Relaxed structures from a DFT study of randomly placed Co vacancies in CoSi2 (Fm-3m); 12.1 per 100 lattice sites, or 36% of the Co sites

They can include metastable forms, forms that only their symmetry keeps from distorting, and reference structures, such as a clean host or a free molecule. Many lattices were held, and may come from another functional. Learned potentials proposed many of the starting structures, and made any amorphous part.

A periodic cell (44 Co and 138 Si atoms), relaxed in PBEsol with the lattice free:
182
Lattice="5.2481 -7.8203 7.8781 -10.4429 -7.8052 -2.6464 7.816 -7.8226 -10.469" pbc="T T T"
Si -1.276 -14.217 -11.815
Co -0.061 -15.593 -10.523
Co 2.646 -12.989 -10.455
Co 5.247 -10.342 -10.442
Si -4.019 -14.243 -9.252
Si -1.334 -16.953 -9.172
Si 1.249 -16.932 -9.153
Si 3.913 -14.389 -9.185
Si -1.312 -14.287 -9.189
Si 1.272 -14.319 -9.163
Si -1.444 -11.734 -9.237
Si 1.318 -11.655 -9.166
Si 3.97 -11.737 -9.107
Si 6.519 -9.042 -9.078
Si 3.866 -9.153 -9.04
Co -2.72 -15.546 -7.924
Co -0.078 -18.363 -7.794
Co 2.583 -15.612 -7.804
Co -0.057 -12.924 -7.82
Co 7.804 -10.498 -7.833
Si 6.628 -14.256 -6.682
Si -3.837 -11.813 -6.656
Si 3.823 -11.848 -6.692
Si -1.383 -16.921 -6.568
Si -1.362 -14.312 -6.558
Si 9.139 -11.837 -6.585
Si -1.468 -11.676 -6.55
Si 1.457 -11.661 -6.62
Si -1.331 -9.225 -6.633
Si -3.891 -9.117 -6.612
Si 3.841 -9.073 -6.635
Si 6.458 -9.083 -6.612
Si 1.319 -19.629 -6.547
Si 1.259 -16.961 -6.506
Si 3.911 -16.955 -6.53
Si 1.241 -14.325 -6.532
Si -3.907 -14.206 -6.506
Si 3.854 -14.234 -6.53
Si 6.559 -11.861 -6.511
Si 1.318 -9.122 -6.534
Si 4.034 -6.557 -6.498
Co -5.213 -10.532 -5.401
Co 5.11 -10.494 -5.376
Co 2.494 -23.242 -5.254
Co 5.302 -15.505 -5.336
Co -2.536 -7.794 -5.32
Co 2.613 -18.356 -5.193
Co 0.043 -10.531 -5.234
Co 2.59 -7.733 -5.151
Co -0.133 -15.591 -5.137
Si 6.547 -19.554 -3.968
Si 3.93 -16.886 -3.979
Si 3.95 -14.272 -3.972
Si 9.186 -14.267 -3.973
Si 1.364 -14.234 -4.036
Si 11.615 -14.207 -3.99
Si -1.355 -11.867 -4.014
Si 1.367 -11.865 -3.984
Si -6.529 -11.729 -3.968
Si -3.887 -11.72 -3.957
Si 6.496 -9.173 -3.95
Si -6.479 -9.122 -3.968
Si -3.894 -9.126 -3.98
Si -1.229 -9.082 -3.958
Si -3.863 -6.486 -3.962
Si 3.964 -19.664 -3.936
Si 1.262 -19.631 -3.918
Si -1.416 -17.016 -3.93
Si 1.277 -16.949 -3.904
Si 6.521 -16.904 -3.92
Si 9.193 -16.922 -3.937
Si -3.806 -14.352 -3.901
Si 6.582 -14.336 -3.896
Si 8.987 -11.815 -3.85
Si 3.859 -11.736 -3.936
Si 6.605 -11.628 -3.94
Si 3.882 -9.166 -3.879
Si -9.208 -9.069 -3.924
Si 1.276 -9.113 -3.885
Si -1.185 -6.594 -3.923
Si 1.194 -6.501 -3.853
Si 3.977 -6.457 -3.882
Si 3.792 -4.067 -3.939
Si 1.297 -3.859 -3.906
Si -1.417 -14.245 -3.818
Co -5.232 -13.053 -2.666
Co -7.874 -10.433 -2.712
Co -2.445 -5.196 -2.656
Co 5.166 -18.265 -2.635
Co 7.938 -15.613 -2.586
Co 2.597 -15.517 -2.648
Co 5.309 -12.951 -2.647
Co -2.49 -10.422 -2.647
Co -5.176 -7.789 -2.645
Co 5.281 -7.834 -2.569
Co -0.051 -18.334 -2.545
Co 2.489 -10.524 -2.502
Si 9.137 -11.709 -1.47
Si 1.355 -6.509 -1.466
Si -1.256 -14.363 -1.435
Si -3.901 -11.699 -1.362
Si -9.182 -9.083 -1.362
Si -1.194 -9.083 -1.365
Si 1.246 -3.868 -1.421
Si -1.451 -16.981 -1.255
Si 1.376 -16.979 -1.327
Si 6.551 -16.962 -1.326
Si 3.89 -16.915 -1.324
Si -3.938 -14.383 -1.338
Si 9.29 -14.377 -1.277
Si 3.965 -14.266 -1.308
Si 6.585 -14.312 -1.278
Si -6.562 -11.726 -1.35
Si -1.186 -11.679 -1.27
Si 6.625 -11.714 -1.274
Si 6.618 -9.181 -1.311
Si -6.527 -9.112 -1.342
Si -3.907 -9.139 -1.299
Si 1.182 -9.083 -1.341
Si -1.246 -6.572 -1.327
Si -6.489 -6.495 -1.331
Si -3.83 -6.517 -1.312
Si 3.86 -6.531 -1.31
Si -3.857 -3.884 -1.343
Si -1.228 -3.864 -1.283
Si 1.4 -19.569 -1.214
Si 1.372 -14.217 -1.241
Si 1.215 -11.835 -1.166
Si 3.951 -11.742 -1.247
Si 3.924 -9.163 -1.249
Si 11.668 -14.241 -1.141
Co 0.011 -15.663 -0.081
Co -2.563 -13.082 -0.124
Co 5.233 -15.628 0.028
Co 8.024 -13.045 0.026
Co -5.279 -10.483 0.012
Co -2.489 -7.89 0.048
Co 2.5 -7.838 0.001
Co 0.091 -5.292 0.026
Co 5.334 -10.452 0.116
Si -1.289 -11.715 1.219
Si 1.335 -11.677 1.235
Si -1.301 -16.922 1.304
Si -1.282 -14.351 1.298
Si 1.335 -14.343 1.279
Si 6.539 -14.265 1.342
Si -3.923 -14.247 1.342
Si 3.931 -14.184 1.274
Si -6.537 -11.81 1.294
Si -3.929 -11.786 1.285
Si 3.909 -11.794 1.337
Si -3.938 -9.15 1.32
Si -1.205 -9.214 1.331
Si 1.189 -9.114 1.343
Si 3.931 -9.085 1.311
Si 6.594 -9.002 1.341
Si 3.877 -6.521 1.348
Si -1.311 -3.947 1.292
Si 1.375 -3.931 1.346
Si 6.592 -11.812 1.444
Si -1.382 -6.442 1.406
Si 1.384 -6.481 1.481
Si 9.072 -11.698 1.568
Co -2.643 -15.617 2.636
Co 0.043 -12.988 2.564
Co -2.603 -10.509 2.631
Co 2.616 -10.36 2.627
Co 5.16 -7.809 2.783
Si -1.265 -14.309 3.945
Si -3.924 -11.822 3.88
Si 4.045 -11.656 3.923
Si -1.291 -9.122 3.883
Si 1.286 -6.513 3.909
Si -3.829 -14.201 3.955
Si -1.288 -11.77 4.008
Si 1.366 -11.736 3.951
Si 6.574 -9.226 3.961
Si 1.342 -8.985 3.958
Si 3.912 -9.157 4.108
Si 3.876 -6.406 4.05
Co 0.058 -10.355 5.219
Si 3.989 -9.126 6.491

A periodic cell (44 Co and 138 Si atoms), relaxed in PBEsol with the lattice free:
182
Lattice="7.8489 7.8358 -5.234 -10.443 7.807 -2.6266 0.0172 7.8096 13.0718" pbc="T T T"
Si -3.913 14.349 -6.56
Si -1.259 14.365 -6.499
Co -2.596 13.043 -5.218
Si -1.184 9.11 -3.956
Si -6.542 11.729 -3.99
Si -1.289 11.703 -3.951
Si 3.926 6.553 -3.921
Si -3.974 9.071 -3.876
Si 1.184 9.178 -3.944
Si 3.985 9.168 -3.934
Si 6.576 9.166 -3.861
Si -3.943 11.693 -3.938
Si 1.247 11.728 -3.931
Si 3.935 11.775 -3.876
Si -3.892 14.331 -3.877
Si 1.287 14.395 -3.937
Si -1.361 14.468 -3.941
Co -7.923 10.43 -2.724
Co -0.071 13.124 -2.65
Co -10.383 7.84 -2.615
Co -2.568 10.342 -2.642
Co 2.574 10.383 -2.592
Co -5.313 13.05 -2.622
Co 5.229 7.853 -2.518
Si -3.945 3.896 -1.351
Si 1.221 3.929 -1.45
Si -3.959 6.528 -1.375
Si 1.315 6.523 -1.365
Si 3.783 6.477 -1.374
Si -6.564 9.038 -1.358
Si 4.031 11.733 -1.398
Si -3.89 14.362 -1.376
Si -3.859 16.9 -1.443
Si -1.308 16.903 -1.444
Si -1.147 3.882 -1.326
Si -1.182 6.543 -1.344
Si 1.258 8.985 -1.342
Si -3.94 9.079 -1.305
Si -1.276 9.083 -1.295
Si -6.586 11.717 -1.311
Si -3.939 11.693 -1.325
Si -1.303 11.717 -1.287
Si 1.272 11.77 -1.316
Si 1.322 14.336 -1.269
Si -1.329 14.379 -1.263
Si -6.55 6.647 -1.248
Si -9.13 9.126 -1.235
Si 3.914 9.156 -1.205
Si 6.519 9.155 -1.205
Co -5.325 15.735 -0.161
Co -2.575 18.226 -0.092
Co -2.53 2.708 0.023
Co -5.261 5.214 -0.008
Co -2.587 7.738 0.014
Co -5.331 10.39 0.028
Co 0.055 10.371 0.039
Co 2.721 12.995 -0.031
Co -2.655 13.05 -0.004
Co 0.03 15.757 0.01
Si 1.41 6.38 1.177
Si 3.794 9.239 1.171
Si 6.559 11.726 1.197
Si -1.242 3.997 1.331
Si 1.339 3.978 1.347
Si 3.774 6.48 1.33
Si -6.641 9.032 1.283
Si -3.891 9.127 1.33
Si 1.413 9.105 1.311
Si -3.917 11.705 1.298
Si -1.311 11.724 1.308
Si 1.341 11.752 1.307
Si -6.478 14.248 1.258
Si -4.011 14.328 1.282
Si 1.336 14.349 1.302
Si 3.967 14.344 1.329
Si -1.303 14.353 1.325
Si -3.948 16.956 1.275
Si 1.363 17.079 1.263
Si -1.219 19.528 1.251
Si -1.38 6.371 1.353
Si -3.918 6.478 1.388
Si -9.04 9.014 1.381
Si -1.332 9.12 1.354
Si 3.863 11.624 1.361
Si -8.968 11.831 1.419
Si -6.556 11.824 1.358
Si -1.312 16.956 1.381
Co 0.098 7.671 2.513
Co -2.512 20.896 2.521
Co 5.249 12.923 2.604
Co 2.613 15.776 2.588
Co -5.231 7.856 2.663
Co 0.006 13.01 2.669
Co -2.763 15.596 2.682
Co 0.052 2.712 2.832
Co -2.645 10.492 2.767
Si -6.36 11.621 3.796
Si 1.365 11.605 3.824
Si -9.13 11.702 3.8
Si -1.241 16.996 3.803
Si -3.924 19.582 3.832
Si -1.258 6.38 3.87
Si 1.328 6.39 3.928
Si -3.854 6.515 3.904
Si -1.21 9.085 3.905
Si -6.5 9.235 3.923
Si 1.258 9.216 3.876
Si 3.96 9.249 3.918
Si 3.968 11.61 3.912
Si 3.936 14.349 3.894
Si -6.385 14.413 3.88
Si 1.354 14.381 3.917
Si 6.523 14.358 3.891
Si -6.412 16.958 3.888
Si -4.04 16.981 3.915
Si 1.363 17.09 3.919
Si -1.245 19.563 3.879
Si -3.893 9.083 4.03
Si -1.254 11.743 4.04
Si 6.54 11.656 3.988
Si -3.963 11.85 4.032
Si -3.995 14.258 4.022
Si -1.285 14.378 3.959
Si -1.415 3.992 4.051
Co -7.715 12.986 5.061
Co -2.623 18.252 5.126
Co 2.618 7.871 5.172
Co 2.643 12.909 5.162
Co 5.284 15.737 5.2
Co 0.064 15.776 5.231
Co -2.412 7.711 5.253
Co 0.136 20.823 5.266
Si -3.865 11.734 6.434
Si -1.247 11.783 6.404
Si -3.84 14.328 6.445
Si 1.243 6.51 6.505
Si -3.864 9.094 6.45
Si 1.215 9.139 6.492
Si -6.568 11.614 6.536
Si 1.332 11.651 6.514
Si 3.932 11.661 6.543
Si -1.274 14.328 6.48
Si 1.362 14.337 6.494
Si -9.046 14.367 6.475
Si -6.562 14.381 6.524
Si 3.927 14.36 6.492
Si -6.439 16.733 6.465
Si -3.897 16.899 6.467
Si 3.955 17.009 6.541
Si 1.398 17.077 6.505
Si -3.914 19.529 6.537
Si -1.298 19.525 6.539
Si -1.143 9.045 6.552
Si 6.557 14.357 6.552
Si -1.274 17.044 6.566
Si 1.362 19.431 6.572
Si -1.156 6.481 6.679
Co -2.509 10.429 7.706
Co -5.234 13.022 7.784
Co 0.059 12.997 7.823
Co 5.19 13.019 7.839
Co -2.583 15.634 7.844
Co -5.277 18.128 7.81
Co 2.573 10.264 7.943
Co 2.593 15.701 7.87
Si -1.176 9.143 9.121
Si -3.888 9.195 9.146
Si -6.514 11.628 9.117
Si -3.872 11.698 9.139
Si -1.238 11.674 9.147
Si -6.532 14.397 9.131
Si 1.223 8.953 9.225
Si 1.375 11.75 9.219
Si 3.879 11.765 9.186
Si -9.083 14.306 9.157
Si -3.902 14.32 9.177
Si 1.343 14.322 9.198
Si -1.226 14.358 9.167
Si -6.49 16.787 9.187
Co -2.515 12.995 10.475
Si 1.298 9.095 11.614
Si -1.252 9.15 11.79

A periodic cell (44 Co and 138 Si atoms), relaxed in PBEsol with the lattice free:
182
Lattice="10.4277 -2.6002 7.8373 2.6293 13.0659 -0.0082 -5.2156 2.5965 13.0636" pbc="T T T"
Si 1.274 1.313 1.309
Si 1.358 6.565 1.29
Si 1.309 3.882 1.393
Co 2.642 10.514 2.44
Co 2.606 -0.021 2.539
Co 2.614 5.269 2.735
Co -0.113 2.496 2.764
Si 3.895 1.294 3.922
Si 1.242 3.933 3.936
Si 1.424 9.119 3.868
Si 3.871 9.135 3.887
Si 6.529 11.725 3.878
Si 1.3 11.784 3.851
Si 3.922 11.787 3.89
Si -1.395 1.121 4.028
Si 1.321 1.215 3.954
Si 3.925 3.886 3.966
Si 6.628 6.435 3.995
Si 1.249 6.497 4.031
Si 3.891 6.581 4.018
Si 6.553 9.135 3.956
Co 5.188 -0.069 5.272
Co 2.514 2.628 5.286
Co 0.154 10.36 5.275
Co 5.138 10.444 5.272
Si -1.2 1.412 6.418
Si 3.991 6.504 6.391
Si 6.529 6.546 6.4
Si -1.204 6.646 6.449
Si 1.206 6.634 6.427
Si 8.996 9.266 6.435
Si 6.502 -1.421 6.508
Si 1.191 1.305 6.539
Si 6.547 1.285 6.522
Si 9.143 1.297 6.526
Si -1.238 3.825 6.454
Si 3.992 3.942 6.468
Si 6.508 3.903 6.529
Si 9.112 6.607 6.506
Si 6.62 9.164 6.503
Si 3.796 11.812 6.484
Si 3.849 1.277 6.559
Si 1.158 3.936 6.561
Si 9.156 3.933 6.552
Si 1.419 9.053 6.649
Si 3.781 9.222 6.599
Si 1.431 11.701 6.569
Si 6.467 11.761 6.581
Co 2.577 5.311 7.69
Co 5.22 7.868 7.723
Co 7.851 -0.181 7.835
Co 10.488 2.608 7.843
Co 7.799 5.278 7.784
Co 10.345 8.041 7.791
Co 0.206 13.143 7.788
Co 5.2 2.588 7.855
Co 2.43 0.023 7.955
Si 1.215 9.147 9.035
Si 6.606 11.699 9.033
Si 9.248 -1.429 9.102
Si 6.554 1.279 9.121
Si 1.415 3.825 9.102
Si -1.35 3.901 9.116
Si 3.881 3.942 9.14
Si 9.106 3.924 9.133
Si -1.222 6.528 9.091
Si 1.288 6.54 9.119
Si 3.935 6.541 9.119
Si 11.678 6.543 9.07
Si 6.496 6.555 9.143
Si 9.113 6.583 9.143
Si -1.23 9.127 9.146
Si 3.941 9.181 9.115
Si 11.698 9.283 9.126
Si 3.751 11.643 9.087
Si -1.251 11.799 9.135
Si 3.957 1.264 9.19
Si 9.145 1.27 9.157
Si -1.195 1.407 9.172
Si 1.189 1.455 9.23
Si 6.542 3.927 9.156
Si 6.47 9.167 9.155
Si 9.014 11.698 9.211
Si 1.404 11.768 9.152
Si 9.146 9.288 9.258
Co 0.08 5.114 10.385
Co -2.606 7.79 10.386
Co 2.575 7.91 10.363
Co -2.726 2.609 10.468
Co 7.832 2.578 10.509
Co 5.206 5.212 10.496
Co 10.429 5.216 10.497
Co 7.807 7.922 10.47
Co 0.075 10.544 10.525
Co 5.183 10.578 10.51
Si 1.425 1.221 11.634
Si 3.823 1.182 11.588
Si 9.269 11.859 11.608
Si 6.523 1.161 11.694
Si 3.845 3.868 11.733
Si -1.262 6.475 11.748
Si 1.316 6.523 11.747
Si 3.881 6.566 11.745
Si 1.279 14.263 11.694
Si -1.29 3.879 11.755
Si 1.369 3.899 11.785
Si 6.515 3.919 11.8
Si 9.069 3.946 11.847
Si -4.004 3.965 11.763
Si 6.517 6.572 11.767
Si 9.067 6.55 11.782
Si 9.201 9.142 11.79
Si -1.35 9.162 11.761
Si 1.37 9.189 11.802
Si 3.903 9.156 11.772
Si 6.52 9.218 11.817
Si 3.814 11.848 11.816
Si 6.541 11.855 11.777
Si 9.182 1.397 11.887
Si -1.345 11.712 11.865
Si 1.389 11.836 11.869
Si -1.257 14.339 11.888
Co 5.134 2.393 12.96
Co 0.079 2.451 12.974
Co 7.968 10.636 13.04
Co -2.624 5.187 13.068
Co 2.647 5.235 13.149
Co 0.01 7.893 13.071
Co 5.183 7.842 13.173
Si 3.97 11.764 14.181
Si -1.192 14.337 14.221
Si 6.515 1.194 14.344
Si -1.232 3.886 14.335
Si 6.431 4.017 14.27
Si 9.106 6.451 14.306
Si 1.45 9.138 14.341
Si -1.27 11.688 14.279
Si 1.25 11.776 14.29
Si 6.538 11.852 14.349
Si 3.895 1.154 14.361
Si 1.385 1.264 14.379
Si 1.331 3.845 14.413
Si 3.993 3.887 14.399
Si 6.556 6.45 14.356
Si -1.324 6.53 14.38
Si 1.3 6.556 14.397
Si -1.374 9.153 14.354
Si 3.833 9.228 14.359
Si 6.607 9.208 14.37
Si 9.225 9.186 14.361
Si 1.348 14.313 14.353
Si 3.874 6.552 14.506
Si 9.13 11.889 14.517
Co 7.835 2.667 15.508
Co 7.904 7.81 15.628
Co 2.677 12.963 15.629
Co 0.028 5.217 15.702
Co 0.074 10.357 15.716
Co 5.216 10.544 15.674
Co 2.762 2.506 15.772
Si 6.464 1.353 16.939
Si 3.999 6.498 16.855
Si 6.511 6.527 16.926
Si 9.112 11.738 16.932
Si 1.326 1.248 17.011
Si 1.309 3.85 16.995
Si 4.056 3.9 17.01
Si 6.447 3.859 16.998
Si 1.263 6.612 16.993
Si 3.839 9.208 17
Si 6.577 9.158 16.953
Si 6.586 11.83 16.979
Si 4.042 1.172 17.063
Si 3.929 11.768 17.137
Co 2.648 5.261 18.208
Co 5.201 7.871 18.245
Co 7.836 10.482 18.374
Si 4.019 1.226 19.488
Si 6.521 3.872 19.559
Si 6.572 6.584 19.607
Si 6.528 11.889 19.582
Si 6.506 9.13 19.654
